Relaxed structures: Fm-3m BaF2(111) on R-3m RbSmSe2(0001)

2 cells of BaF2(111) on 2 of RbSmSe2(0001), with [10-1] along [11-20]; the film is strained by −1.5% and −1.5% in the plane and +1.4% along its normal. The learned potential PET-MAD placed the film on the substrate, for up to three pairs of terminations. DFT then relaxed up to 6 Å on each side of the interface, with the rest of the substrate held and the rest of the film rigid, and the same atoms of each slab alone.

The interface (12 Ba, 24 F, 6 Rb, 12 Se and 6 Sm atoms), relaxed in r2SCAN+rVV10:
60
Lattice="-2.1445 3.7144 0 -6.4335 -3.7144 0 0 0 57.6" pbc="T T F"
Rb -4.311 -0.018 6.58
Se -6.437 -1.242 8.678
Se -4.288 2.476 8.661
Sm -6.456 1.224 10.204
Sm -2.125 1.246 10.175
Se -4.289 0 11.725
Se 0 0 11.725
Rb -6.434 -1.238 14.087
Rb -2.145 -1.238 14.087
Se -4.289 -2.476 16.45
Se -2.144 1.238 16.45
Sm -4.289 0 18.042
Sm 0 0 18.042
Se -6.434 -1.238 19.634
Se -2.145 -1.238 19.634
Rb -4.289 -2.476 21.996
Rb -2.144 1.238 21.996
Se -0.008 0.003 24.346
Se -4.286 0.009 24.377
Sm -6.462 -1.246 25.933
Sm -2.123 -1.217 25.955
Se -4.326 -2.487 27.501
Se -2.115 1.263 27.571
Rb -4.327 -0.009 29.468
F -2.145 -1.211 31.209
F -6.253 -1.106 31.384
Ba -2.006 1.347 31.942
Ba -4.211 -2.404 32.238
F -6.384 -3.656 33.007
F -4.134 0.118 33.042
F -2.026 1.338 34.711
F -4.188 -2.387 34.817
Ba -6.346 -3.632 35.681
Ba -4.16 0.105 35.701
F -6.325 -1.144 36.621
F -2.036 -1.145 36.621
F -6.327 -3.621 38.381
F -4.183 0.093 38.381
Ba -6.326 -1.144 39.303
Ba -2.037 -1.144 39.303
F -4.181 -2.383 40.224
F -2.036 1.332 40.224
F -6.327 -1.145 41.983
F -2.038 -1.145 41.983
Ba -4.182 -2.382 42.905
Ba -2.037 1.332 42.905
F -6.325 -3.621 43.825
F -4.181 0.094 43.825
F -4.183 -2.383 45.585
F -2.038 1.331 45.585
Ba -6.324 -3.618 46.519
Ba -4.179 0.097 46.519
F -6.326 -1.144 47.457
F -2.037 -1.145 47.457
F -6.323 -3.622 49.177
F -4.178 0.092 49.177
Ba -6.32 -1.144 50.117
Ba -2.031 -1.145 50.117
F -4.178 -2.384 50.982
F -2.034 1.33 50.982

The strained slab of Fm-3m BaF2(111) alone (12 Ba and 24 F atoms), relaxed in r2SCAN+rVV10:
36
Lattice="-2.1445 3.7144 0 -6.4335 -3.7144 0 0 0 33.6" pbc="T T F"
F -6.341 -1.136 6.923
F -2.051 -1.136 6.923
Ba -4.198 -2.373 7.787
Ba -2.053 1.339 7.787
F -6.34 -3.611 8.728
F -4.196 0.102 8.727
F -4.195 -2.37 10.445
F -2.052 1.344 10.446
Ba -6.341 -3.609 11.384
Ba -4.197 0.104 11.384
F -6.339 -1.132 12.317
F -2.05 -1.132 12.317
F -6.341 -3.609 14.076
F -4.197 0.105 14.076
Ba -6.34 -1.132 14.998
Ba -2.051 -1.132 14.998
F -4.194 -2.37 15.919
F -2.05 1.344 15.919
F -6.341 -1.133 17.678
F -2.052 -1.133 17.678
Ba -4.196 -2.37 18.6
Ba -2.051 1.344 18.6
F -6.339 -3.608 19.521
F -4.194 0.106 19.521
F -4.197 -2.371 21.28
F -2.052 1.344 21.28
Ba -6.338 -3.605 22.214
Ba -4.193 0.109 22.214
F -6.34 -1.132 23.152
F -2.051 -1.132 23.152
F -6.337 -3.61 24.872
F -4.192 0.105 24.872
Ba -6.334 -1.132 25.812
Ba -2.046 -1.132 25.812
F -4.192 -2.372 26.677
F -2.048 1.343 26.677
